Relaxed surfaces of CaRu2O6 (P-31m)

Miller indices refer to the conventional cell with roughly a = 5.3 Å, c = 4.9 Å. A slab's termination, or an adsorbate's site, needn't be the most stable one. Unless it was free, the lattice is the bulk crystal's, which may come from another functional.

A (10-11) slab (6 Ca, 36 O and 12 Ru atoms), relaxed in RPBE:
54
Lattice="5.2631 0 0 0 13.6189 0 0 0 24.0564" pbc="T T F"
O 2.509 2.292 7.164
O 5.141 9.101 7.164
O 3.756 6.502 7.524
O 1.125 13.311 7.524
Ru 2.603 0.813 8.031
Ru 5.234 7.622 8.031
O 1.019 6.011 8.209
O 3.65 12.82 8.209
O 4.424 1.503 8.837
O 1.792 8.312 8.837
Ca 5.173 3.742 8.867
Ca 2.541 10.551 8.867
Ru 2.672 6.635 9.096
Ru 0.041 13.444 9.096
O 3.286 4.785 9.612
O 0.655 11.594 9.612
O 1.716 0.778 9.706
O 4.347 7.588 9.706
O 0.987 3.685 10.888
O 3.618 10.495 10.888
O 1.951 6.38 10.957
O 4.582 13.189 10.957
Ru 2.632 4.633 11.443
Ru 0 11.442 11.443
O 3.621 2.931 11.782
O 0.989 9.74 11.782
Ca 2.632 0.708 12.028
Ca 0 7.517 12.028
O 4.274 5.294 12.275
O 1.642 12.103 12.275
Ru 0 3.592 12.613
Ru 2.631 10.401 12.613
O 0.681 1.845 13.1
O 3.312 8.654 13.1
O 1.645 4.539 13.168
O 4.276 11.349 13.168
O 3.547 0.637 14.35
O 4.608 3.44 14.444
O 0.916 7.446 14.35
O 1.977 10.249 14.444
Ru 5.222 1.59 14.96
Ru 2.591 8.399 14.96
Ca 2.722 4.483 15.189
O 3.471 6.721 15.22
Ca 0.09 11.292 15.189
O 0.84 13.531 15.22
O 1.613 2.214 15.847
O 4.245 9.023 15.847
Ru 2.661 0.602 16.025
Ru 0.029 7.412 16.025
O 4.138 1.723 16.532
O 1.507 8.532 16.533
O 0.122 5.933 16.892
O 2.754 12.742 16.892

A (10-11) slab with H added as an adsorbate (6 Ca, 1 H, 36 O and 12 Ru atoms, net moment 1 μB), relaxed in RPBE with the first 34 atoms held:
55
Lattice="5.2631 0 0 0 13.6189 0 0 0 24.0564" pbc="T T F"
O 2.509 2.292 5.914
O 5.141 9.101 5.914
O 3.756 6.502 6.274
O 1.125 13.311 6.274
Ru 2.603 0.813 6.781
Ru 5.234 7.622 6.781
O 1.019 6.011 6.959
O 3.65 12.82 6.959
O 4.424 1.503 7.587
Ca 5.173 3.742 7.617
O 1.792 8.312 7.587
Ca 2.541 10.551 7.617
Ru 2.672 6.635 7.846
Ru 0.041 13.444 7.846
O 3.286 4.785 8.362
O 0.655 11.594 8.362
O 1.716 0.778 8.456
O 4.347 7.588 8.456
O 0.987 3.685 9.638
O 3.618 10.495 9.638
O 1.951 6.38 9.707
O 4.582 13.189 9.707
Ru 2.632 4.633 10.193
Ru 0 11.442 10.193
O 3.621 2.931 10.532
O 0.989 9.74 10.532
Ca 2.632 0.708 10.778
Ca 0 7.517 10.778
O 4.274 5.294 11.025
O 1.642 12.103 11.025
Ru 0 3.592 11.363
Ru 2.631 10.401 11.363
O 0.681 1.845 11.85
O 3.312 8.654 11.85
O 1.642 4.536 11.9
O 4.257 11.379 11.898
O 1.163 7.358 12.939
O 3.559 0.632 13.127
O 4.595 3.451 13.181
O 1.93 10.234 13.192
Ru 5.221 1.631 13.723
Ru 2.598 8.471 13.788
Ca 2.669 4.623 13.926
Ca 0.061 11.381 13.906
O 0.86 13.581 13.979
O 3.778 6.894 14.261
O 4.35 9.253 14.364
O 1.614 2.266 14.618
Ru 0.255 7.644 14.598
Ru 2.655 0.664 14.79
O 1.065 5.812 15.128
O 4.149 1.782 15.293
O 1.617 8.688 15.464
O 2.735 12.849 15.735
H 0.736 5.579 16.01

A (10-11) slab (6 Ca, 36 O and 12 Ru atoms, net moment 1.8 μB), relaxed in RPBE with the first 34 atoms held:
54
Lattice="5.2631 0 0 0 13.6189 0 0 0 24.0564" pbc="T T F"
O 2.509 2.292 5.914
O 5.141 9.101 5.914
O 3.756 6.502 6.274
O 1.125 13.311 6.274
Ru 2.603 0.813 6.781
Ru 5.234 7.622 6.781
O 1.019 6.011 6.959
O 3.65 12.82 6.959
O 4.424 1.503 7.587
Ca 5.173 3.742 7.617
O 1.792 8.312 7.587
Ca 2.541 10.551 7.617
Ru 2.672 6.635 7.846
Ru 0.041 13.444 7.846
O 3.286 4.785 8.362
O 0.655 11.594 8.362
O 1.716 0.778 8.456
O 4.347 7.588 8.456
O 0.987 3.685 9.638
O 3.618 10.495 9.638
O 1.951 6.38 9.707
O 4.582 13.189 9.707
Ru 2.632 4.633 10.193
Ru 0 11.442 10.193
O 3.621 2.931 10.532
O 0.989 9.74 10.532
Ca 2.632 0.708 10.778
Ca 0 7.517 10.778
O 4.274 5.294 11.025
O 1.642 12.103 11.025
Ru 0 3.592 11.363
Ru 2.631 10.401 11.363
O 0.681 1.845 11.85
O 3.312 8.654 11.85
O 1.636 4.543 11.921
O 4.282 11.348 11.907
O 0.993 7.568 12.988
O 3.464 0.584 13.112
O 4.535 3.408 13.162
O 2.031 10.275 13.211
Ru 5.127 1.59 13.697
Ru 2.719 8.395 13.707
Ca 0.093 11.205 13.923
Ca 2.537 4.502 14.042
O 3.633 6.74 14.047
O 0.75 13.526 13.981
O 4.326 9.029 14.555
O 1.498 2.224 14.663
Ru 0.196 7.338 14.68
Ru 2.53 0.626 14.757
O 0.712 5.692 15.143
O 4.013 1.774 15.224
O 1.574 8.541 15.247
O 2.637 12.905 15.818

A (20-21) slab (6 Ca, 36 O and 12 Ru atoms), relaxed in r2SCAN:
54
Lattice="5.176 0 0 2.588 10.7871 0 0 0 27.0709" pbc="T T F"
O 3.164 8.06 7.087
O 6.076 6.059 7.317
O 1.896 3.041 7.923
Ru 2.249 6.953 7.955
O 0.978 0.417 8.51
Ca 5.191 4.288 8.592
Ru 2.427 1.608 8.846
O 3.294 5.721 8.941
O 4.191 2.321 9.205
O 6.092 10.752 9.46
O 1.843 7.522 9.72
Ru 5.09 0.801 10.038
O 1.587 1.871 10.473
O 6.163 4.944 10.534
Ca 5.246 8.891 10.607
Ru 2.619 6.023 10.776
O 3.222 10.065 11.045
O 4.264 6.929 11.343
O 3.59 4.524 11.533
O 4.435 1.218 11.841
Ru 5.2 5.43 12.149
O 1.655 6.454 12.405
Ca 2.61 2.597 12.545
O 6.141 9.45 12.616
Ru 2.587 10.513 12.822
O 5.842 3.868 13.123
O 1.617 0.622 13.387
O 3.557 9.046 13.668
O 4.508 5.801 13.931
Ru 5.175 9.943 14.233
O 4.209 0.218 14.439
Ca 2.565 7.072 14.509
O 3.519 3.215 14.649
Ru 5.15 4.238 14.905
O 5.916 8.451 15.213
O 1.584 5.144 15.521
O 0.91 2.739 15.711
O 4.54 10.391 16.01
Ru 2.555 3.645 16.278
Ca 5.105 0.777 16.448
O 4.187 4.724 16.52
O 3.587 7.797 16.581
Ru 5.26 8.868 17.017
O 3.331 2.146 17.334
O 6.847 9.704 17.595
O 6.159 7.348 17.85
O 1.88 3.948 18.113
Ru 2.747 8.061 18.208
Ca 5.16 5.38 18.462
O 4.196 9.251 18.545
Ru 2.926 2.715 19.099
O 3.278 6.627 19.13
O 4.275 3.609 19.736
O 2.011 1.608 19.966

A (20-23) slab (8 Ca, 48 O and 16 Ru atoms), relaxed in r2SCAN:
72
Lattice="5.176 0 0 2.588 16.6465 0 0 0 25.3147" pbc="T T F"
O 4.741 10.831 7.404
O 3.569 15.94 7.475
O 5.584 7.67 7.75
O 6.068 15.15 8.078
Ru 5.545 9.491 8.202
Ca 5.049 13.036 8.175
O 1.814 1.896 8.25
Ru 2.394 0.226 8.412
O 1.973 9.883 8.706
O 3.528 5.985 8.764
O 4.17 0.713 9.014
Ru 2.478 15.632 8.999
O 3.118 13.747 9.059
O 0.908 5.08 9.364
Ru 5.111 6.794 9.417
Ca 5.219 2.881 9.459
O 4.57 8.673 9.618
O 4.161 16.249 9.942
O 6.036 12.455 10.097
Ru 2.545 5.539 10.316
O 3.224 3.678 10.427
O 1.596 7.208 10.426
O 6.965 15.037 10.742
Ca 2.65 9.262 10.815
O 3.472 11.545 10.809
Ru 2.493 13.244 10.832
O 4.17 6.3 11.09
O 0.955 2.332 11.475
Ru 5.087 12.032 11.746
O 5.858 10.246 11.825
O 4.11 13.717 11.787
O 1.894 4.938 12.096
O 3.547 1.424 12.177
Ru 2.589 3.142 12.18
Ca 5.19 15.864 12.157
O 6.7 12.853 12.452
O 3.649 8.841 12.857
Ru 5.172 1.906 13.13
O 4.214 3.623 13.133
O 0.691 0.11 13.214
Ca 5.159 5.83 13.153
O 6.238 7.977 13.523
O 4.49 11.448 13.485
Ru 5.262 9.662 13.563
O 1.63 2.716 13.835
O 6.179 15.395 14.22
Ru 2.679 8.45 14.478
O 1.7 10.149 14.501
Ca 2.523 12.432 14.494
O 3.383 6.657 14.567
O 4.537 1.37 14.883
O 3.577 14.486 14.884
Ru 2.628 16.155 14.994
O 4.312 9.239 15.212
O 1.012 5.445 15.367
O 5.779 13.022 15.691
Ca 2.542 2.167 15.851
Ru 5.238 14.901 15.892
O 4.265 16.615 15.946
O 3.591 4.335 16.295
Ru 2.695 6.063 16.31
O 2.055 7.947 16.251
O 6.821 15.709 16.546
O 3.2 11.812 16.603
Ru 5.367 4.822 16.898
O 0.77 3.152 17.059
Ca 5.299 8.659 17.134
Ru 4.804 12.203 17.107
O 4.281 6.545 17.232
O 4.765 14.024 17.559
O 1.605 5.754 17.835
O 5.608 10.864 17.905

A (10-10) slab (6 Ca, 36 O and 12 Ru atoms), relaxed in r2SCAN:
54
Lattice="5.176 0 0 0 9.8117 0 0 0 27.314" pbc="T T F"
O 0.817 3.108 6.543
O 4.48 6.814 6.55
O 3.68 1.255 7.304
O 1.62 8.668 7.302
Ru 4.988 2.336 7.652
Ru 0.312 7.59 7.654
Ca 2.649 0.056 9.114
O 0.759 1.528 9.071
O 4.467 3.504 9.059
O 0.836 6.425 9.063
O 4.543 8.402 9.073
Ca 2.651 4.964 9.447
Ru 0.021 2.492 10.634
Ru 0.103 7.438 10.637
O 3.552 1.433 10.774
O 1.652 3.567 10.82
O 3.646 6.366 10.818
O 1.746 8.498 10.783
O 0.976 1.458 11.948
O 4.221 3.561 11.921
O 1.077 6.369 11.926
O 4.323 8.471 11.949
Ru 2.62 2.479 12.113
Ru 2.68 7.448 12.117
Ca 0.064 0.052 13.643
O 3.311 1.449 13.6
O 1.975 3.54 13.615
Ca 0.065 4.959 13.581
O 3.335 6.379 13.608
O 2 8.471 13.616
Ru 2.665 2.505 15.101
Ru 2.657 7.403 15.105
O 1.047 1.443 15.296
O 4.293 3.545 15.273
O 1.031 6.355 15.275
O 4.278 8.455 15.302
O 3.621 1.425 16.401
O 1.719 3.552 16.434
O 3.603 6.321 16.408
O 1.702 8.448 16.44
Ru 0.078 2.499 16.59
Ru 0.067 7.389 16.595
Ca 2.66 0.067 17.918
Ca 2.654 4.97 17.94
O 0.762 1.483 18.152
O 4.494 3.46 18.162
O 0.751 6.371 18.156
O 4.488 8.352 18.168
Ru 4.917 2.241 19.557
Ru 4.916 7.139 19.565
O 3.57 1.165 19.8
O 3.567 6.067 19.816
O 0.675 2.948 20.761
O 0.68 7.846 20.764

A (11-21) slab (10 Ca, 60 O and 20 Ru atoms), relaxed in r2SCAN:
90
Lattice="8.9651 0 0 0 11.0932 0 0 0 26.4651" pbc="T T F"
O 2.649 2.058 8.001
O 6.304 2.065 8.018
O 4.485 5.869 8.047
O 1.653 7.607 8.097
O 7.316 7.607 8.097
O -0.001 11.009 8.134
Ca 0.002 4.425 8.279
O 8.962 2.334 8.52
Ru 1.479 1.01 8.71
Ru 7.479 1.009 8.712
Ru 3.027 6.841 8.8
Ru 5.942 6.843 8.8
O 1.994 5.064 9.041
O 6.975 5.065 9.041
O 4.484 8.023 9.073
O 2.586 10.519 9.069
O 6.378 10.515 9.07
Ca 0.001 8.718 9.642
Ca 4.487 2.993 9.728
O 1.599 1.102 10.558
O 7.366 1.097 10.56
O 0.002 6.482 10.599
O 4.482 0.933 10.706
O 2.871 6.714 10.659
O 6.096 6.713 10.659
O 0.002 4.044 10.833
Ru 1.536 5.281 10.893
Ru 7.432 5.281 10.892
Ru 2.973 10.753 10.88
Ru 5.991 10.753 10.88
O 4.481 9.598 11.118
O 2.872 3.915 11.296
O 6.097 3.914 11.297
O 1.598 9.444 11.292
O 7.366 9.442 11.293
Ca 0.001 1.949 12.11
Ca 4.483 7.521 12.229
O 1.63 5.421 12.837
O 7.339 5.421 12.837
O 2.786 11.004 12.848
O 6.178 11.003 12.848
O 4.484 5.332 13.138
O 0 10.898 13.111
Ru 2.993 4.094 13.233
Ru 5.976 4.094 13.233
Ru 1.481 9.64 13.233
Ru 7.485 9.64 13.233
O 4.484 2.855 13.327
O 0 8.383 13.354
O 1.63 2.766 13.628
O 7.339 2.766 13.629
O 2.786 8.276 13.617
O 6.178 8.277 13.617
Ca 4.483 0.666 14.236
Ca 0.001 6.239 14.355
O 2.872 4.273 15.169
O 6.097 4.273 15.168
O 1.598 9.837 15.173
O 7.366 9.838 15.172
O 4.481 9.683 15.347
Ru 1.536 2.906 15.572
Ru 7.432 2.906 15.573
O 0.002 4.144 15.632
Ru 2.973 8.527 15.585
Ru 5.991 8.528 15.585
O 2.871 1.473 15.806
O 6.096 1.474 15.806
O 4.482 7.254 15.759
O 0.002 1.706 15.866
O 1.599 7.085 15.907
O 7.366 7.09 15.905
Ca 4.487 5.194 16.737
Ca 0.001 10.562 16.823
O 4.484 0.164 17.392
O 1.994 3.123 17.424
O 6.975 3.122 17.424
O 2.586 8.762 17.396
O 6.378 8.765 17.395
Ru 3.027 1.346 17.665
Ru 5.942 1.344 17.665
Ru 1.479 7.177 17.755
Ru 7.479 7.178 17.753
O 8.962 5.853 17.945
Ca 0.002 3.763 18.186
O -0.001 8.271 18.331
O 1.653 0.58 18.368
O 7.316 0.58 18.368
O 4.485 2.318 18.418
O 6.304 6.122 18.447
O 2.649 6.13 18.464

A (11-20) slab (8 Ca, 48 O and 16 Ru atoms), relaxed in r2SCAN with the first 28 atoms held:
72
Lattice="8.9651 0 0 0 9.8117 0 0 0 24.7059" pbc="T T F"
O 0 3.498 10.393
O 0 8.404 10.393
Ca 4.483 0 11.059
Ru 1.494 2.453 11.059
Ru 7.471 2.453 11.059
Ca 4.483 4.906 11.059
Ru 1.494 7.359 11.059
Ru 7.471 7.359 11.059
O 0 1.408 11.725
O 0 6.314 11.725
O 2.818 1.408 12.02
O 6.147 1.408 12.02
O 2.818 6.314 12.02
O 6.147 6.314 12.02
O 1.664 3.498 12.686
O 7.301 3.498 12.686
O 1.664 8.404 12.686
O 7.301 8.404 12.686
O 4.483 3.498 12.981
O 4.483 8.404 12.981
Ca 0 0 13.647
Ru 2.988 2.453 13.647
Ru 5.977 2.453 13.647
Ca 0 4.906 13.647
Ru 2.988 7.359 13.647
Ru 5.977 7.359 13.647
O 4.483 1.408 14.313
O 4.483 6.314 14.313
O 1.713 3.734 7.518
O 7.252 3.734 7.518
O 1.713 8.64 7.518
O 7.252 8.64 7.518
O 4.483 2.028 8.052
O 4.483 6.934 8.052
Ru 3.003 3.129 8.49
Ru 5.962 3.129 8.491
O 4.482 4.358 8.502
Ru 3.003 8.035 8.491
Ru 5.962 8.035 8.49
O 4.483 9.264 8.502
Ca 0 0.171 8.728
Ca 0 5.077 8.728
O 1.758 1.603 9.356
O 7.207 1.603 9.356
O 1.758 6.509 9.356
O 7.207 6.509 9.356
O 2.795 3.657 10.255
O 6.171 3.657 10.255
O 2.794 8.563 10.255
O 6.171 8.563 10.255
O 1.688 1.249 14.451
O 7.277 1.249 14.451
O 1.688 6.155 14.451
O 7.277 6.155 14.451
O 2.724 3.302 15.35
O 6.241 3.302 15.35
O 2.724 8.208 15.35
O 6.241 8.208 15.35
Ca 4.482 4.735 15.978
Ca 4.483 9.641 15.978
O 0 0.548 16.203
Ru 1.479 1.776 16.215
Ru 7.486 1.777 16.215
O 0 5.454 16.203
Ru 1.48 6.682 16.215
Ru 7.486 6.682 16.215
O 0 2.878 16.654
O 0 7.784 16.654
O 2.77 1.172 17.188
O 6.195 1.172 17.188
O 2.77 6.077 17.188
O 6.195 6.078 17.188

A (22-41) slab (10 Ca, 60 O and 20 Ru atoms, net moment 2 μB), relaxed in r2SCAN with the first 31 atoms held:
90
Lattice="8.9651 0 0 4.4825 10.1472 0 0 0 27.6061" pbc="T T F"
O 8.965 7.636 11.549
Ru 7.471 6.455 11.926
Ru 10.459 6.455 11.926
O 8.965 5.275 12.304
O 1.664 2.307 12.515
O 7.301 2.307 12.515
O 2.818 5.2 12.589
O 6.147 5.2 12.589
Ca 4.483 8.827 12.552
O 4.483 2.232 12.8
Ru 2.988 1.052 13.177
Ru 5.977 1.052 13.177
O 8.965 10.018 13.555
Ca 8.965 3.423 13.803
O 7.301 7.051 13.766
O 10.63 7.051 13.766
O 6.147 9.943 13.84
O 11.783 9.943 13.84
O 4.483 6.976 14.051
Ru 2.988 5.795 14.429
Ru 5.977 5.795 14.429
O 4.483 4.615 14.806
O 2.818 1.647 15.017
O 6.147 1.647 15.017
O 7.301 4.54 15.091
O 10.63 4.54 15.091
Ca 8.965 8.167 15.054
O 8.965 1.572 15.302
Ru 1.494 0.392 15.68
Ru 7.471 0.392 15.68
O 4.483 9.358 16.057
O 7.124 3.483 7.414
O 10.569 3.662 7.619
O 4.384 3.817 7.759
O 4.536 1.348 8.102
O 6.851 7.172 8.064
Ru 2.977 2.702 8.23
Ru 5.888 2.634 8.301
Ca 8.943 0.045 8.434
O 10.65 8.366 8.718
O 1.878 1.082 8.833
Ca 8.853 4.639 8.841
O 4.428 8.066 8.758
O 7.145 1.165 8.892
Ru 5.863 6.927 9.442
Ru 11.762 7.186 9.394
O 4.421 5.824 9.609
Ca 9.089 9.687 9.979
O 2.932 2.988 10.078
O 6.049 3.027 10.084
O 10.569 5.821 10.08
O 9.03 2.883 10.241
O 7.284 5.72 10.179
Ru 1.548 1.72 10.651
Ru 7.486 1.738 10.693
O 9.015 0.448 10.856
O 6.172 7.767 11.09
O 11.846 7.641 11.226
O 2.88 0.449 11.332
O 6.1 0.448 11.363
Ca 4.477 4.119 11.4
Ca 4.485 2.724 16.223
O 2.882 6.377 16.28
O 6.096 6.421 16.285
O 7.325 9.229 16.265
O 10.614 9.215 16.27
O 9.003 6.309 16.547
Ru 10.482 5.169 16.949
Ru 7.466 5.234 16.954
O 2.717 3.688 17.415
O 6.175 3.815 17.385
O 8.972 4.034 17.398
O 1.719 0.89 17.523
O 7.204 0.911 17.514
Ca 4.449 7.583 17.613
O 8.959 8.253 18.051
Ru 7.481 9.45 18.109
Ru 10.429 9.463 18.11
Ca 8.923 2.054 18.487
O 4.468 0.356 18.687
O 7.047 5.613 18.738
O 11.109 5.623 18.725
O 4.454 2.821 18.919
O 6.158 8.723 18.949
O 11.757 8.762 18.963
Ru 2.993 3.964 19.239
Ru 5.969 4.002 19.208
O 4.497 5.012 19.847
O 7.13 3.056 20.044
O 1.819 3.155 20.139
